Relaxed structures: Fm-3m Au(100) on I4/mmm Sr3Ti2O7(001)

9 cells of Au(100) on 5 of Sr3Ti2O7(001), with [01-1] along [2-10]; the film is strained by −0.1% and −0.1% in the plane and +0.2% along its normal. The learned potential PET-MAD placed the film on the substrate, for up to three pairs of terminations. DFT then relaxed up to 6 Å on each side of the interface, with the rest of the substrate held and the rest of the film rigid, and the same atoms of each slab alone.

The interface (Au54O70Sr30Ti20), relaxed in r2SCAN+rVV10:
174
Lattice="3.896 7.7921 0 -7.7921 3.896 0 0 0 44.8" pbc="T T F"
O -3.9 3.893 6.876
O -0.004 3.893 6.876
O -3.9 7.789 6.876
O -0.004 7.789 6.876
O 3.892 7.789 6.876
Sr -1.94 1.952 7.076
Sr -5.836 5.848 7.076
Sr -1.94 5.848 7.076
Sr 1.956 5.848 7.076
Sr -1.94 9.744 7.076
O -0.001 1.946 8.824
Ti -7.787 3.898 8.785
O -5.845 3.894 8.824
Ti -3.891 3.898 8.785
O -1.949 3.894 8.824
Ti 0.005 3.898 8.785
O 1.947 3.894 8.824
O -3.897 5.842 8.824
O -0.001 5.842 8.824
Ti -3.891 7.794 8.785
O -1.949 7.79 8.824
Ti 0.005 7.794 8.785
O 1.947 7.79 8.824
O -3.897 9.738 8.824
O -0.001 9.738 8.824
Sr -1.943 1.949 10.807
O -3.898 3.894 10.792
O -0.002 3.894 10.792
Sr -5.839 5.845 10.807
Sr -1.943 5.845 10.807
Sr 1.953 5.845 10.807
O -3.898 7.79 10.792
O -0.002 7.79 10.792
O 3.894 7.79 10.792
Sr -1.943 9.741 10.807
O -3.896 1.948 12.732
O 0 1.948 12.732
O -5.844 3.896 12.732
O -1.948 3.896 12.732
O 1.948 3.896 12.732
O -3.896 5.844 12.732
O 0 5.844 12.732
O -1.948 7.792 12.732
O 1.948 7.792 12.732
O -3.896 9.74 12.732
Ti 0 0 12.761
Ti -3.896 3.896 12.761
Ti 0 3.896 12.761
Ti -3.896 7.792 12.761
Ti 0 7.792 12.761
Sr -1.948 1.948 14.53
Sr -5.844 5.844 14.53
Sr -1.948 5.844 14.53
Sr 1.948 5.844 14.53
Sr -1.948 9.74 14.53
O 0 0 14.718
O -3.896 3.896 14.718
O 0 3.896 14.718
O -3.896 7.792 14.718
O 0 7.792 14.718
O -1.948 1.948 17.005
O -5.844 5.844 17.005
O -1.948 5.844 17.005
O 1.948 5.844 17.005
O -1.948 9.74 17.005
Sr 0 0 17.193
Sr -3.896 3.896 17.193
Sr 0 3.896 17.193
Sr -3.896 7.792 17.193
Sr 0 7.792 17.193
O -3.896 1.948 18.991
Ti -1.948 1.948 18.962
O 0 1.948 18.991
O -5.844 3.896 18.991
O -1.948 3.896 18.991
O 1.948 3.896 18.991
Ti -5.844 5.844 18.962
O -3.896 5.844 18.991
Ti -1.948 5.844 18.962
O 0 5.844 18.991
Ti 1.948 5.844 18.962
O -1.948 7.792 18.991
O 1.948 7.792 18.991
O -3.896 9.74 18.991
Ti -1.948 9.74 18.962
Sr -3.922 3.901 20.933
Sr 0.023 3.9 20.933
O -5.846 5.842 20.922
O 1.926 5.853 20.924
Sr -3.907 7.804 20.938
Sr -0.005 7.789 20.935
O -1.923 9.735 20.924
Sr -3.885 11.674 20.936
O -1.953 1.965 20.961
O -1.939 5.823 20.957
Ti -1.947 1.947 22.888
O -0.001 1.947 22.877
O -3.878 1.951 22.927
O -5.843 3.892 22.884
O -1.947 3.892 22.937
O 1.948 3.9 22.876
Ti -5.847 5.846 22.935
O -3.896 5.843 22.868
Ti -1.957 5.849 22.904
O -0.014 5.84 22.928
Ti 1.946 5.841 22.943
O -1.942 7.778 22.877
O 1.944 7.805 22.883
O -3.895 9.739 22.853
Ti -1.956 9.746 22.942
Sr -3.903 3.926 24.668
Sr 0.001 3.865 24.669
Sr -3.87 7.801 24.686
Sr -0.003 7.799 24.674
Sr 3.86 7.785 24.685
O -5.839 5.852 24.822
O 1.975 5.878 24.817
O -1.965 9.697 24.816
O -1.87 1.927 24.924
O -2.03 5.858 24.905
Au -1.432 1.921 27.238
Au -2.543 5.83 27.266
Au -5.249 7.102 27.535
Au 1.259 7.064 27.546
Au -1.342 8.471 27.543
Au -3.973 3.23 27.647
Au -6.521 4.525 27.553
Au -3.939 9.714 27.555
Au -0.006 4.519 27.652
Au 0.554 2.535 29.511
Au -1.989 3.869 29.498
Au -4.534 5.207 29.515
Au -0.723 6.485 29.524
Au -3.273 7.721 29.481
Au 3.186 7.816 29.481
Au 0.645 9.055 29.517
Au 1.94 5.158 29.58
Au -2.02 10.37 29.583
Au -1.348 1.926 31.567
Au -3.934 3.224 31.557
Au -6.535 4.532 31.559
Au -0.045 4.517 31.557
Au -2.631 5.816 31.567
Au -5.238 7.105 31.56
Au 1.258 7.118 31.561
Au -1.341 8.416 31.562
Au -3.938 9.715 31.568
Au 0.606 2.571 33.606
Au -1.991 3.869 33.606
Au -4.588 5.168 33.606
Au 1.905 5.168 33.606
Au -0.692 6.467 33.606
Au -3.29 7.765 33.606
Au 3.204 7.765 33.606
Au 0.606 9.064 33.606
Au -1.991 10.363 33.606
Au -1.349 1.911 35.678
Au -3.946 3.209 35.678
Au -6.544 4.508 35.678
Au -0.05 4.508 35.678
Au -2.647 5.807 35.678
Au -5.245 7.105 35.678
Au 1.249 7.105 35.678
Au -1.349 8.404 35.678
Au -3.946 9.703 35.678
Au 0.601 2.56 37.72
Au -1.997 3.859 37.72
Au -4.594 5.158 37.72
Au 1.899 5.158 37.72
Au -0.698 6.456 37.72
Au -3.295 7.755 37.72
Au 3.198 7.755 37.72
Au 0.601 9.054 37.72
Au -1.997 10.352 37.72

The strained slab of Fm-3m Au(100) alone (Au54), relaxed in r2SCAN+rVV10:
54
Lattice="3.896 7.7921 0 -7.7921 3.896 0 0 0 24" pbc="T T F"
Au -1.35 1.92 6.958
Au -3.947 3.218 6.958
Au -6.545 4.517 6.958
Au -0.051 4.517 6.958
Au -2.649 5.815 6.958
Au -5.246 7.114 6.958
Au 1.247 7.114 6.958
Au -1.35 8.413 6.958
Au -3.947 9.712 6.958
Au 0.598 2.57 8.953
Au -1.999 3.868 8.953
Au -4.597 5.167 8.953
Au 1.897 5.167 8.953
Au -0.701 6.466 8.953
Au -3.298 7.764 8.953
Au 3.195 7.764 8.953
Au 0.598 9.063 8.953
Au -2 10.362 8.953
Au -1.351 1.921 10.988
Au -3.948 3.22 10.988
Au -6.545 4.519 10.988
Au -0.052 4.519 10.988
Au -2.649 5.817 10.988
Au -5.246 7.116 10.988
Au 1.247 7.116 10.988
Au -1.35 8.415 10.988
Au -3.948 9.714 10.988
Au 0.597 2.571 13.034
Au -2.001 3.869 13.034
Au -4.598 5.168 13.034
Au 1.895 5.168 13.034
Au -0.702 6.467 13.034
Au -3.299 7.765 13.034
Au 3.194 7.765 13.034
Au 0.597 9.064 13.034
Au -2.001 10.363 13.034
Au -1.358 1.911 15.106
Au -3.956 3.209 15.106
Au -6.553 4.508 15.106
Au -0.06 4.508 15.106
Au -2.657 5.806 15.106
Au -5.255 7.105 15.106
Au 1.239 7.105 15.106
Au -1.358 8.404 15.106
Au -3.956 9.703 15.106
Au 0.591 2.56 17.148
Au -2.006 3.859 17.148
Au -4.604 5.157 17.148
Au 1.89 5.157 17.148
Au -0.708 6.456 17.148
Au -3.305 7.755 17.148
Au 3.188 7.755 17.148
Au 0.591 9.053 17.148
Au -2.006 10.352 17.148
